Relaxed structures from a DFT study of these cases:
- an O vacancy with added F near the interface of amorphous Al2O3 on amorphous SiO2
- an O vacancy near the interface of amorphous Al2O3 on amorphous SiO2

They can include metastable forms and reference structures, such as a clean host or a free molecule. Learned potentials proposed many of the starting structures, and made any amorphous part.

A periodic cell (Al52FO147Si35, charge +1), relaxed in HSE06:
235
Lattice="11 0 0 0 11 0 0 0 24.3453" pbc="T T T"
Al 5.39 1.072 0.019
Al 1.854 9.188 0.001
Al 2.465 2.871 0.07
O 3.795 9.024 0.222
O 0.902 2.067 0.283
O 3.019 6.147 0.345
Si 6.987 7.476 0.284
O 4.111 2.216 0.396
Si 8.755 5.226 0.387
Al 5.867 4.861 0.601
O 2.197 10.795 0.808
Al 10.463 2.916 0.861
Al 0.492 0.504 1.103
O 7.537 4.419 1.146
O 5.953 6.575 1.209
Al 9.801 7.815 1.163
O 8.026 8.323 1.249
O 9.714 1.413 1.378
O 9.472 6.085 1.599
O 1.71 8.251 1.56
Al 3.687 10.244 1.574
O 5.112 0.291 1.667
O 2.59 3.511 1.748
Al 2.333 6.587 1.853
Al 4.152 2.867 2.117
O 5.356 4.1 2.093
O 10.858 3.594 2.446
Al 8.513 1.184 2.622
O 10.416 8.589 2.572
O 7.445 10.796 2.735
O 0.472 0.018 2.824
O 1.177 5.599 2.767
Al 10.319 5.231 2.894
Al 5.362 6.831 2.925
Al 7.409 9.053 2.877
Al 1.156 9.36 2.901
O 7.076 2.257 2.969
Al 7.059 4.112 2.952
O 5.79 8.486 3.002
Al 1.542 3.755 3.117
Al 5.918 0.863 3.192
O 3.606 6.593 3.197
O 3.032 9.961 3.172
O 4.383 1.987 3.641
O 8.669 4.41 3.693
O 1.611 2.108 3.948
O 6.277 5.626 3.925
O 9.326 1.171 4.154
O 8.345 8.311 4.152
Al 0.148 1.145 4.291
O 10.166 6.266 4.277
Al 10.162 8.013 4.293
O 2.749 4.14 4.442
O 0.943 8.579 4.469
Al 3.064 5.817 4.739
Al 3.835 10.375 4.653
O 5.542 10.889 4.67
Al 3.093 2.385 4.974
Al 9.104 5.185 5.245
O 2.947 0.58 5.634
O 10.731 2.559 5.57
O 3.566 8.87 5.579
O 0.163 10.82 5.615
Al 8.999 1.944 5.7
Al 6.171 5.941 5.72
O 4.362 5.795 5.901
O 1.899 6.58 5.933
Al 7.91 8.155 5.924
Al 1.882 8.323 5.885
Al 6.628 0.01 6.104
O 8.011 6.29 6.06
O 8.021 9.958 6.1
O 7.083 1.705 6.215
O 6.121 7.72 6.156
O 9.888 8.256 6.177
O 8.65 3.648 6.301
Al 1.573 0.058 6.599
O 10.418 5.371 6.586
Al 9.725 10.15 6.651
Al 4.792 8.633 6.801
O 3.462 2.966 6.85
Al 10.596 3.624 6.929
O 6.043 4.481 6.861
O 9.369 0.901 7.075
Al 7.165 3.212 7.147
O 5.681 10.11 7.233
Al 4.266 4.588 7.321
O 1.7 9.42 7.333
Al 1.389 5.746 7.438
O 1.203 4.007 7.52
Al 9.671 6.755 7.499
O 1.182 1.206 7.84
Al 2.157 2.688 8.121
O 8.384 7.956 8.116
O 3.036 5.65 8.202
O 0.297 6.875 8.389
O 4.073 8.789 8.423
Al 10.437 1.048 8.479
O 10.092 2.871 8.488
O 10.053 10.111 8.481
O 8.851 5.602 8.772
O 7.403 3.295 8.923
Al 2.495 9.329 8.945
Al 5.727 9.628 8.974
O 4.609 4.141 9.171
Al 9.056 3.946 9.373
Al 7.636 6.803 9.354
Al 8.756 9.261 9.378
O 7.335 10.287 9.51
O 6.167 7.93 9.562
O 5.071 0.172 9.67
O 2.01 2.695 9.905
Al 3.328 5.15 9.949
Al 6.128 3.944 9.981
O 2.454 10.762 9.978
Al 0.69 6.855 10.109
O 2.036 8.046 10.134
O 1.544 5.33 10.248
O 10.88 0.927 10.296
O 6.623 5.619 10.381
Al 6.631 0.686 10.499
O 8.532 7.794 10.579
Al 1.667 1.2 10.819
O 8.279 1.288 10.822
O 9.805 4.03 10.939
O 4.05 6.559 10.908
O 5.989 2.546 11.12
Al 5.762 7.087 11.068
F 9.482 10.03 11.1
Al 4.048 10.746 11.056
Si 9.625 0.637 11.302
Al 1.405 3.938 11.383
O 10.826 7.51 11.431
Si 3.055 7.79 11.424
O 4.001 9.052 11.504
O 3.226 4.097 11.702
O 5.751 10.997 11.927
Si 9.337 7.439 11.989
O 3.029 0.789 12.099
O 0.931 2.358 12.211
O 7.645 3.932 12.422
Si 9.18 4.398 12.387
O 9.068 5.973 12.59
O 6.302 7.694 12.576
Si 6.425 2.968 12.675
O 0.878 4.985 12.704
O 2.277 7.316 12.72
O 9.994 0.875 12.83
O 8.767 8.405 13.153
O 5.281 3.905 13.314
Si 3.67 3.987 13.281
Si 10.786 2.19 13.407
Si 6.046 0.207 13.507
O 9.865 3.487 13.518
O 6.774 1.666 13.568
Si 1.703 6.027 13.577
Si 3.209 1.013 13.732
Si 7.218 8.386 13.704
O 3.151 2.604 13.97
O 6.889 9.966 14.018
O 3.058 5.242 14.096
O 4.602 0.356 14.206
O 2.062 0.198 14.497
O 0.758 6.628 14.72
O 0.209 1.874 14.909
O 7.038 7.624 15.107
Si 1.036 0.7 15.653
Si 0.074 6.596 16.177
O 0.11 10.508 16.157
O 9.88 5.501 16.31
O 10.473 8.054 16.529
Si 6.907 7.796 16.714
O 1.858 1.318 16.867
O 7.235 9.382 17.011
O 1.231 6.235 17.214
O 5.447 7.336 17.226
Si 10.735 9.436 17.315
O 7.831 6.674 17.413
O 8.209 1.159 17.519
Si 8.895 5.488 17.613
O 1.742 3.72 17.819
O 8.25 3.976 17.774
O 3.271 8.371 17.932
Si 7.964 10.543 17.916
O 9.446 9.951 18.123
Si 1.946 2.183 18.214
O 3.484 5.706 18.233
Si 1.93 5.258 18.27
Si 4.271 7.138 18.294
O 0.872 9.28 18.429
Si 8.143 2.507 18.495
O 3.408 1.979 18.869
O 9.774 6.006 18.873
Si 2.332 9.072 19.04
O 7.037 10.624 19.233
O 0.886 1.581 19.307
O 6.769 2.26 19.341
O 2.936 10.485 19.482
O 9.304 2.517 19.641
O 1.169 5.389 19.702
O 4.729 7.242 19.858
Si 3.483 0.877 20.057
Si 6.51 0.857 20.135
Si 10.682 5.819 20.2
O 2.331 8.07 20.309
O 4.977 0.729 20.529
Si 0.935 1.407 20.935
O 9.84 4.748 21.044
Si 9.645 3.177 21.092
Si 3.66 7.516 21.066
O 10.819 7.032 21.229
O 2.524 1.373 21.287
O 7.265 0.715 21.53
O 0.303 0.081 21.601
O 0.076 2.598 21.58
O 3.356 6.248 21.99
O 4.276 8.712 21.953
O 8.464 2.901 22.155
O 9.825 9.129 22.262
Si 10.9 7.923 22.556
Si 7.913 1.506 22.754
Si 10.324 10.556 22.78
O 1.399 8.454 22.863
O 9.187 0.607 23.164
O 2.488 4.057 23.203
Si 3.439 5.348 23.339
Si 4.851 9.263 23.32
O 5.065 10.825 23.265
O 4.992 4.872 23.516
O 6.227 8.456 23.66
O 7.859 6.308 23.877
O 6.931 1.751 24.003
O 10.394 7.324 23.976
O 9.791 4.157 24.213
O 0.039 10.253 24.247

A periodic cell (Al52FO147Si35, charge +1), relaxed in HSE06:
235
Lattice="11 0 0 0 11 0 0 0 24.3453" pbc="T T T"
Al 2.385 8.394 0.046
Al 5.368 1.002 0.125
Al 2.515 2.906 0.147
O 2.886 6.335 0.206
Si 7.13 7.414 0.263
O 1.06 1.953 0.383
Si 8.904 5.15 0.423
O 4.184 8.709 0.359
O 4.09 2.16 0.519
Al 6.011 4.82 0.596
O 2.359 10.282 0.606
Al 0.862 0.216 0.758
Al 10.53 2.807 0.856
O 9.479 1.522 1.208
O 7.658 4.351 1.162
O 6.073 6.544 1.194
Al 9.859 7.754 1.222
O 8.1 8.298 1.264
Al 3.824 10.027 1.591
O 5.142 0.191 1.739
O 9.564 6.032 1.653
O 1.87 7.982 1.7
O 2.653 3.702 1.776
Al 2.4 6.306 1.937
O 5.451 4.107 2.091
Al 4.186 2.947 2.183
O 10.935 3.549 2.409
O 0.624 10.86 2.515
Al 8.516 1.258 2.572
O 10.525 8.522 2.594
Al 7.425 9.091 2.831
O 7.497 10.834 2.788
Al 5.449 6.767 2.925
Al 1.265 9.188 2.862
Al 7.142 4.103 3.001
Al 10.334 5.145 3.001
O 1.212 5.536 2.983
O 5.832 8.446 2.994
O 7.098 2.265 3.112
Al 1.534 3.684 3.199
O 3.703 6.431 3.186
O 3.079 9.87 3.174
Al 5.936 0.856 3.256
O 4.425 1.986 3.637
O 8.77 4.369 3.707
Al 0.327 0.877 3.917
O 1.66 1.999 3.912
O 6.38 5.605 3.946
O 9.603 1.343 3.981
O 8.411 8.429 4.109
O 10.156 6.274 4.328
Al 10.205 8 4.322
O 2.781 4.064 4.443
O 0.976 8.562 4.513
Al 3.873 10.291 4.671
O 5.561 10.838 4.696
Al 3.033 5.755 4.764
Al 3.167 2.341 4.988
Al 9.124 5.196 5.344
Al 9.408 2.389 5.392
O 10.873 3.324 5.412
O 0.262 10.896 5.461
O 3.013 0.538 5.603
O 3.561 8.823 5.627
O 4.4 5.724 5.83
Al 6.217 5.945 5.761
Al 7.888 8.22 5.798
O 8.007 6.401 6.029
Al 1.876 8.339 5.961
O 8.377 3.65 6.079
O 1.994 6.599 6.117
Al 6.499 0.031 6.239
O 6.109 7.735 6.167
O 9.845 8.356 6.204
O 7.98 10.035 6.177
Al 9.715 10.428 6.414
Al 1.616 0.157 6.577
O 9.513 1.234 6.72
O 6.569 1.656 6.661
O 3.524 2.966 6.697
O 10.298 5.485 6.724
Al 4.733 8.531 6.888
Al 10.976 3.935 7.016
O 6.09 4.6 7.028
Al 7.102 3.176 7.158
Al 4.326 4.56 7.263
O 5.617 9.99 7.294
O 1.682 9.522 7.354
Al 9.808 6.914 7.598
O 1.274 1.45 7.706
O 1.536 4.238 7.69
Al 1.826 5.954 7.819
Al 2.515 2.821 8.248
O 10.092 10.502 8.204
Al 10.516 1.339 8.276
O 3.52 5.873 8.339
O 10.126 3.112 8.373
O 0.45 6.966 8.458
O 8.75 8.113 8.547
O 3.985 8.748 8.524
O 8.712 5.703 8.744
O 7.353 3.31 8.964
O 4.238 3.624 8.986
Al 2.419 9.382 9.011
Al 5.657 9.581 9.026
Al 8.837 9.735 9.093
Al 8.972 4.059 9.326
Al 7.714 6.975 9.407
O 7.28 10.358 9.424
O 6.202 7.903 9.627
O 5.01 0.096 9.738
Al 5.82 3.66 9.831
O 1.916 2.722 9.943
O 2.398 10.841 9.994
Al 3.696 5.329 10.123
O 10.826 1.023 10.155
O 1.728 5.451 10.188
Al 0.662 6.878 10.235
O 1.877 8.21 10.297
O 5.602 5.292 10.397
Al 6.578 0.663 10.539
Al 1.614 1.242 10.831
F 9.512 9.959 10.79
O 8.25 1.209 10.867
O 9.745 4.13 10.887
O 5.911 2.412 11.108
O 7.763 6.72 11.134
O 3.984 6.859 11.12
O 10.281 7.331 11.146
Al 3.992 10.799 11.144
Si 9.65 0.592 11.188
Al 5.836 6.957 11.229
Al 1.511 3.957 11.276
Si 2.902 7.96 11.617
O 3.307 4.146 11.685
O 3.655 9.297 11.901
O 5.767 10.924 11.965
O 3.073 0.975 12.085
Si 9.037 7.069 12.13
O 0.912 2.331 12.19
O 7.576 3.984 12.261
Si 9.159 4.285 12.389
Si 6.413 2.971 12.616
O 0.879 4.913 12.616
O 10.139 0.617 12.696
O 1.937 7.343 12.73
O 6.009 7.765 12.779
O 9.274 5.755 13.024
O 8.563 8.277 13.087
Si 10.777 2.002 13.337
O 5.284 3.865 13.338
Si 3.68 4.033 13.284
O 9.712 3.177 13.396
Si 6.07 0.25 13.525
O 6.848 1.687 13.5
Si 1.607 5.967 13.567
Si 3.223 1.112 13.725
Si 7.074 8.412 13.791
O 3.083 2.697 14.001
O 3.049 5.319 14.034
O 6.886 10.017 14.109
O 4.639 0.52 14.213
O 2.111 0.212 14.448
O 0.65 6.413 14.756
O 0.12 1.701 14.861
O 7.055 7.72 15.241
Si 1.057 0.619 15.615
Si 10.977 6.521 16.207
O 0.256 10.358 16.156
O 9.8 5.431 16.433
O 10.343 7.992 16.437
O 1.833 1.334 16.8
Si 6.872 7.835 16.843
O 5.4 7.294 17.229
O 1.153 6.279 17.266
Si 10.693 9.328 17.272
O 7.107 9.409 17.28
O 7.795 6.713 17.546
O 8.156 1.177 17.586
O 1.723 3.751 17.672
Si 8.838 5.507 17.747
O 8.192 4.003 17.931
O 3.218 8.327 17.926
O 9.451 9.975 18.046
Si 1.881 2.227 18.126
Si 7.968 10.582 18.063
Si 1.871 5.245 18.254
O 3.426 5.694 18.27
Si 4.228 7.112 18.294
O 0.727 8.972 18.441
Si 8.012 2.511 18.572
O 3.312 1.998 18.84
O 9.747 6.051 18.977
Si 2.218 8.99 18.998
O 0.76 1.711 19.195
O 6.529 2.276 19.212
O 2.623 10.509 19.247
O 7.281 10.756 19.528
O 1.117 5.245 19.694
O 9.061 2.427 19.826
O 4.735 7.254 19.843
Si 3.335 0.781 19.91
Si 6.337 0.941 20.131
O 4.836 0.394 20.21
Si 10.671 5.734 20.27
O 2.36 8.112 20.351
Si 0.808 1.39 20.801
O 9.733 4.693 21.062
Si 3.687 7.51 21.06
O 2.394 1.224 21.175
Si 9.585 3.124 21.205
O 10.986 0.101 21.29
O 10.985 6.83 21.378
O 6.636 1.318 21.642
O 0.079 2.603 21.567
O 3.393 6.189 21.928
O 4.325 8.614 22.052
O 9.925 8.969 22.125
O 8.569 2.825 22.419
Si 10.115 10.507 22.534
Si 0.009 7.861 22.605
O 8.687 0.222 22.723
Si 7.722 1.503 22.802
O 1.516 8.34 22.93
O 2.506 4.065 23.259
Si 3.442 5.361 23.309
Si 5.055 9.147 23.352
O 5.11 10.718 23.38
O 6.472 8.375 23.537
O 4.969 4.908 23.62
O 7.995 6.221 23.899
O 10.478 7.345 24.044
O 10.832 10.511 23.964
O 6.895 1.721 24.17
O 10.001 4.16 24.234

A periodic cell (Al52FO147Si35, net moment 1 μB), relaxed in HSE06:
235
Lattice="11 0 0 0 11 0 0 0 24.3453" pbc="T T T"
Al 2.374 8.441 0.04
Al 5.366 1.002 0.12
Al 2.5 2.905 0.132
O 2.884 6.342 0.201
Si 7.115 7.421 0.29
O 1.036 1.961 0.361
Si 8.881 5.152 0.418
O 4.176 8.727 0.357
O 4.074 2.148 0.49
Al 5.986 4.825 0.593
O 2.364 10.309 0.596
Al 0.854 0.227 0.758
Al 10.504 2.801 0.856
O 7.635 4.353 1.143
O 9.46 1.508 1.209
O 6.046 6.543 1.197
Al 9.835 7.764 1.235
O 8.079 8.292 1.3
O 9.556 6.035 1.632
Al 3.822 10.039 1.604
O 5.143 0.202 1.732
O 1.854 8.009 1.68
O 2.647 3.682 1.756
Al 2.388 6.336 1.928
O 5.435 4.08 2.067
Al 4.173 2.922 2.167
O 10.918 3.537 2.404
O 0.614 10.865 2.505
Al 8.512 1.238 2.591
O 10.498 8.534 2.603
O 7.492 10.814 2.811
O 1.19 5.531 2.911
Al 5.429 6.772 2.94
Al 7.42 9.067 2.92
Al 1.25 9.194 2.865
Al 7.124 4.093 2.992
Al 10.326 5.146 2.974
O 5.806 8.45 2.989
O 7.091 2.254 3.099
Al 1.527 3.685 3.17
O 3.679 6.442 3.186
O 3.073 9.888 3.176
Al 5.931 0.85 3.266
O 4.417 1.987 3.631
O 8.757 4.381 3.664
Al 0.331 0.878 3.926
O 1.668 1.996 3.868
O 6.349 5.58 3.922
O 9.603 1.329 3.987
O 8.381 8.36 4.183
O 10.179 6.248 4.319
Al 10.191 7.984 4.334
O 2.747 4.077 4.427
O 1.003 8.532 4.479
Al 3.862 10.292 4.689
O 5.548 10.847 4.706
Al 3.022 5.76 4.777
Al 3.146 2.347 4.976
Al 9.115 5.158 5.308
Al 9.427 2.312 5.444
O 10.899 3.226 5.446
O 0.275 10.893 5.457
O 2.998 0.55 5.6
O 3.543 8.825 5.638
Al 6.218 5.928 5.747
O 4.392 5.7 5.821
O 8.38 3.597 6.04
O 8.006 6.341 5.99
Al 7.893 8.204 5.97
Al 1.842 8.341 5.967
O 1.985 6.598 6.119
O 6.08 7.697 6.142
O 8.013 10.068 6.083
Al 6.531 0.019 6.242
O 9.98 8.371 6.154
Al 9.736 10.361 6.452
Al 1.609 0.166 6.587
O 6.577 1.638 6.707
O 3.496 2.966 6.677
O 10.283 5.43 6.698
O 9.528 1.177 6.773
Al 4.732 8.514 6.886
Al 10.97 3.891 7.03
O 6.084 4.568 6.992
Al 7.12 3.169 7.161
Al 4.324 4.541 7.254
O 5.653 9.953 7.279
O 1.679 9.532 7.356
Al 9.771 6.884 7.521
O 1.257 1.44 7.732
O 1.523 4.232 7.697
Al 1.809 5.948 7.823
O 8.37 8.12 7.938
Al 2.509 2.817 8.249
Al 10.486 1.29 8.327
O 3.509 5.853 8.336
O 10.058 10.41 8.255
O 10.102 3.102 8.393
O 0.419 6.98 8.424
O 3.987 8.751 8.519
O 8.834 5.83 8.82
O 7.378 3.399 8.959
O 4.243 3.592 8.956
Al 2.422 9.388 9.005
Al 5.693 9.576 9.02
Al 8.815 9.512 9.117
Al 9 4.135 9.341
Al 7.845 7.18 9.445
O 7.314 10.368 9.397
O 5.026 0.094 9.713
O 6.206 7.923 9.672
Al 5.819 3.667 9.814
O 1.905 2.738 9.943
O 2.405 10.859 9.978
Al 3.68 5.339 10.126
O 10.824 1.028 10.177
O 1.701 5.468 10.173
Al 0.626 6.896 10.203
O 1.859 8.218 10.289
O 5.547 5.267 10.42
Al 6.608 0.644 10.508
Al 1.605 1.253 10.823
O 8.247 1.237 10.886
O 9.77 4.148 10.913
F 9.536 9.991 10.902
O 5.913 2.408 11.081
O 7.747 6.644 11.148
O 3.969 6.873 11.102
Al 3.997 10.812 11.111
Si 9.637 0.588 11.207
Al 5.845 6.934 11.203
O 10.313 7.292 11.219
Al 1.479 3.977 11.267
Si 2.897 7.975 11.603
O 3.279 4.157 11.675
O 3.641 9.319 11.881
O 5.767 10.926 11.943
O 3.076 0.986 12.065
Si 9.012 7.058 12.129
O 0.916 2.353 12.196
O 7.585 3.966 12.259
Si 9.158 4.301 12.406
Si 6.411 2.96 12.586
O 0.883 4.936 12.624
O 10.124 0.668 12.723
O 1.966 7.371 12.755
O 5.984 7.741 12.772
O 9.245 5.762 13.063
O 8.536 8.271 13.084
Si 10.779 2.037 13.344
O 5.278 3.854 13.309
Si 3.675 4.034 13.264
O 9.727 3.22 13.434
Si 6.06 0.245 13.501
O 6.833 1.683 13.492
Si 1.625 5.986 13.56
Si 3.222 1.117 13.7
Si 7.046 8.403 13.77
O 3.084 2.699 13.994
O 3.06 5.32 14.032
O 6.857 10.007 14.101
O 4.63 0.514 14.196
O 2.108 0.219 14.43
O 0.678 6.425 14.768
O 0.137 1.737 14.871
O 7.031 7.721 15.234
Si 1.067 0.64 15.599
Si 10.988 6.538 16.201
O 0.263 10.384 16.157
O 9.81 5.449 16.436
O 10.352 8.01 16.431
O 1.859 1.341 16.788
Si 6.865 7.844 16.83
O 5.399 7.3 17.241
O 1.148 6.301 17.283
Si 10.697 9.348 17.261
O 7.103 9.42 17.27
O 7.797 6.73 17.538
O 8.155 1.191 17.57
O 1.721 3.765 17.666
Si 8.842 5.527 17.741
O 8.197 4.021 17.925
O 3.214 8.332 17.924
O 9.448 9.989 18.033
Si 7.965 10.593 18.044
Si 1.888 2.238 18.108
Si 1.864 5.256 18.258
O 3.421 5.702 18.281
Si 4.224 7.12 18.299
O 0.724 8.995 18.439
Si 8.015 2.525 18.556
O 3.317 2.017 18.834
O 9.742 6.074 18.98
Si 2.216 9.004 18.993
O 0.765 1.719 19.175
O 6.53 2.291 19.195
O 2.632 10.522 19.234
O 7.279 10.77 19.511
O 1.104 5.248 19.696
O 9.063 2.435 19.81
O 4.727 7.266 19.848
Si 3.337 0.796 19.898
Si 6.339 0.955 20.115
O 4.838 0.41 20.197
Si 10.662 5.744 20.273
O 2.356 8.131 20.349
Si 0.809 1.409 20.782
O 9.71 4.703 21.05
Si 3.677 7.521 21.066
O 2.392 1.235 21.162
Si 9.585 3.132 21.191
O 10.973 0.131 21.27
O 10.981 6.826 21.394
O 0.09 2.634 21.538
O 6.641 1.333 21.623
O 3.376 6.196 21.921
O 4.324 8.617 22.056
O 9.939 8.986 22.088
O 8.58 2.815 22.407
Si 10.116 10.52 22.517
Si 0.005 7.879 22.606
O 8.678 0.216 22.71
Si 7.72 1.503 22.792
O 1.517 8.351 22.919
O 2.497 4.071 23.247
Si 3.43 5.369 23.307
Si 5.057 9.154 23.357
O 5.123 10.724 23.363
O 4.961 4.916 23.602
O 6.469 8.38 23.551
O 7.982 6.239 23.903
O 10.844 10.527 23.938
O 10.46 7.398 24.047
O 6.889 1.728 24.152
O 9.975 4.156 24.228

A periodic cell (Al52FO147Si35, net moment 1 μB), relaxed in HSE06:
235
Lattice="11 0 0 0 11 0 0 0 24.3453" pbc="T T T"
Al 2.383 8.419 0.046
Al 5.363 1.003 0.129
Al 2.507 2.912 0.147
O 2.884 6.343 0.211
Si 7.119 7.426 0.298
O 1.049 1.961 0.363
Si 8.889 5.155 0.421
O 4.184 8.714 0.37
O 4.081 2.158 0.509
Al 5.994 4.832 0.601
O 2.373 10.297 0.591
Al 0.871 0.224 0.739
Al 10.516 2.807 0.848
O 9.463 1.519 1.193
O 7.642 4.357 1.151
O 6.05 6.549 1.205
Al 9.838 7.764 1.244
O 8.081 8.292 1.314
O 9.566 6.033 1.639
Al 3.828 10.036 1.604
O 5.146 0.2 1.739
O 1.85 8.001 1.688
O 2.649 3.695 1.771
Al 2.39 6.329 1.941
O 5.443 4.095 2.08
Al 4.178 2.939 2.182
O 10.933 3.542 2.395
O 0.63 10.869 2.489
Al 8.518 1.247 2.573
O 10.494 8.552 2.606
O 7.5 10.825 2.805
O 1.196 5.535 2.945
Al 5.434 6.776 2.947
Al 7.42 9.079 2.924
Al 1.255 9.196 2.863
Al 7.132 4.101 3
Al 10.332 5.143 2.986
O 5.81 8.455 3.001
O 7.101 2.261 3.103
Al 1.531 3.694 3.194
O 3.685 6.445 3.192
O 3.078 9.888 3.177
Al 5.939 0.857 3.265
O 4.43 1.993 3.636
O 8.767 4.371 3.674
Al 0.349 0.883 3.9
O 1.675 2.007 3.892
O 6.364 5.593 3.933
O 9.623 1.343 3.964
O 8.384 8.415 4.208
O 10.16 6.27 4.308
Al 10.189 8.002 4.335
O 2.775 4.082 4.433
O 1 8.533 4.477
Al 3.879 10.284 4.687
O 5.564 10.851 4.703
Al 3.028 5.769 4.787
Al 3.17 2.35 4.986
Al 9.129 5.184 5.318
Al 9.43 2.389 5.377
O 10.879 3.351 5.377
O 0.307 10.9 5.426
O 3.024 0.547 5.601
O 3.541 8.809 5.619
O 4.399 5.741 5.834
Al 6.232 5.947 5.758
O 8.375 3.633 6.04
O 8.018 6.367 6.005
Al 7.91 8.222 5.996
Al 1.841 8.34 5.962
O 1.98 6.6 6.13
O 6.099 7.716 6.166
O 9.976 8.391 6.156
O 8.012 10.093 6.167
Al 6.507 0.037 6.262
Al 9.762 10.432 6.37
Al 1.632 0.164 6.583
O 9.564 1.245 6.699
O 6.574 1.658 6.714
O 3.518 2.977 6.68
O 10.292 5.476 6.709
Al 4.715 8.493 6.878
Al 10.986 3.935 7
O 6.087 4.585 6.989
Al 7.125 3.189 7.163
Al 4.33 4.564 7.263
O 5.581 9.969 7.254
O 1.687 9.528 7.351
Al 9.787 6.919 7.541
O 1.274 1.469 7.689
O 1.539 4.244 7.682
Al 1.815 5.961 7.843
O 8.39 8.158 7.98
Al 2.524 2.828 8.247
O 10.097 10.47 8.161
Al 10.508 1.348 8.28
O 3.514 5.87 8.345
O 10.109 3.151 8.354
O 0.428 6.993 8.464
O 3.976 8.717 8.521
O 8.869 5.899 8.858
Al 8.716 9.716 8.874
O 7.393 3.439 8.953
O 4.251 3.614 8.958
Al 2.402 9.35 9.016
Al 5.634 9.593 9.004
Al 9.016 4.177 9.334
O 7.232 10.49 9.251
Al 7.885 7.245 9.517
O 4.961 0.087 9.716
O 6.249 7.986 9.719
Al 5.834 3.685 9.816
O 1.919 2.71 9.935
O 2.365 10.814 9.987
O 10.803 1.042 10.102
Al 3.687 5.331 10.138
O 1.722 5.429 10.18
F 8.898 8.653 10.227
Al 0.645 6.846 10.251
O 1.861 8.185 10.318
O 5.555 5.281 10.417
Al 6.562 0.671 10.483
Al 1.566 1.219 10.799
O 8.205 1.251 10.87
O 9.779 4.14 10.902
Si 9.575 0.463 11.067
O 5.867 2.397 11.057
O 3.983 6.868 11.114
Al 3.969 10.784 11.128
O 7.768 6.609 11.18
Al 5.862 6.932 11.219
Al 1.49 3.931 11.279
O 10.387 7.118 11.355
Si 2.9 7.95 11.634
O 3.289 4.132 11.687
O 3.625 9.302 11.92
O 5.768 10.896 11.916
O 3.061 0.964 12.067
O 0.893 2.295 12.168
O 7.557 3.927 12.18
Si 9.036 6.956 12.203
Si 9.134 4.217 12.386
O 10.131 0.527 12.588
Si 6.394 2.931 12.565
O 0.895 4.87 12.649
O 1.98 7.319 12.775
O 6.002 7.731 12.785
O 9.2 5.641 13.125
O 8.574 8.187 13.143
Si 10.725 1.898 13.257
O 5.282 3.829 13.314
Si 3.677 4.001 13.278
O 9.66 3.071 13.36
Si 6.072 0.212 13.474
O 6.827 1.659 13.465
Si 1.623 5.936 13.578
Si 3.227 1.08 13.7
Si 7.072 8.378 13.784
O 3.09 2.661 14.001
O 3.061 5.279 14.058
O 6.896 9.991 14.075
O 4.643 0.472 14.175
O 2.132 0.176 14.45
O 0.066 1.594 14.79
O 0.664 6.386 14.774
O 7.017 7.716 15.254
Si 1.045 0.589 15.574
Si 10.978 6.511 16.208
O 0.294 10.32 16.172
O 10.331 7.977 16.445
O 9.804 5.421 16.455
O 1.78 1.367 16.752
Si 6.856 7.834 16.847
O 1.144 6.295 17.29
O 5.391 7.29 17.255
Si 10.689 9.312 17.275
O 7.093 9.41 17.288
O 8.146 1.182 17.582
O 7.788 6.718 17.552
O 1.708 3.766 17.669
Si 8.833 5.515 17.756
O 8.181 4.012 17.941
O 3.199 8.316 17.936
O 9.444 9.981 18.031
Si 1.857 2.232 18.086
Si 7.96 10.584 18.054
Si 1.856 5.251 18.267
O 3.415 5.691 18.3
Si 4.215 7.11 18.31
O 0.699 8.951 18.467
Si 8.004 2.515 18.566
O 3.295 1.987 18.788
O 9.732 6.065 18.994
Si 2.197 8.984 19.003
O 0.745 1.721 19.167
O 6.521 2.282 19.208
O 2.604 10.508 19.227
O 7.276 10.762 19.523
O 1.098 5.241 19.707
O 9.053 2.426 19.82
Si 3.321 0.785 19.872
O 4.724 7.263 19.857
Si 6.327 0.943 20.121
O 4.822 0.403 20.182
Si 10.655 5.736 20.284
O 2.353 8.126 20.367
Si 0.8 1.406 20.771
O 2.386 1.239 21.139
O 9.705 4.695 21.063
Si 3.678 7.518 21.075
Si 9.576 3.124 21.198
O 10.97 0.121 21.255
O 10.977 6.815 21.406
O 0.079 2.62 21.544
O 6.622 1.315 21.634
O 3.379 6.193 21.931
O 4.328 8.611 22.068
O 9.941 8.981 22.09
O 8.565 2.809 22.41
Si 10.116 10.518 22.506
Si 0.005 7.874 22.612
O 8.676 0.21 22.702
Si 7.713 1.492 22.793
O 1.517 8.341 22.93
O 2.499 4.071 23.258
Si 3.433 5.369 23.316
Si 5.058 9.152 23.368
O 5.106 10.723 23.377
O 4.963 4.916 23.615
O 6.477 8.391 23.561
O 7.984 6.243 23.912
O 10.851 10.537 23.924
O 10.456 7.399 24.054
O 6.891 1.715 24.159
O 9.979 4.161 24.224
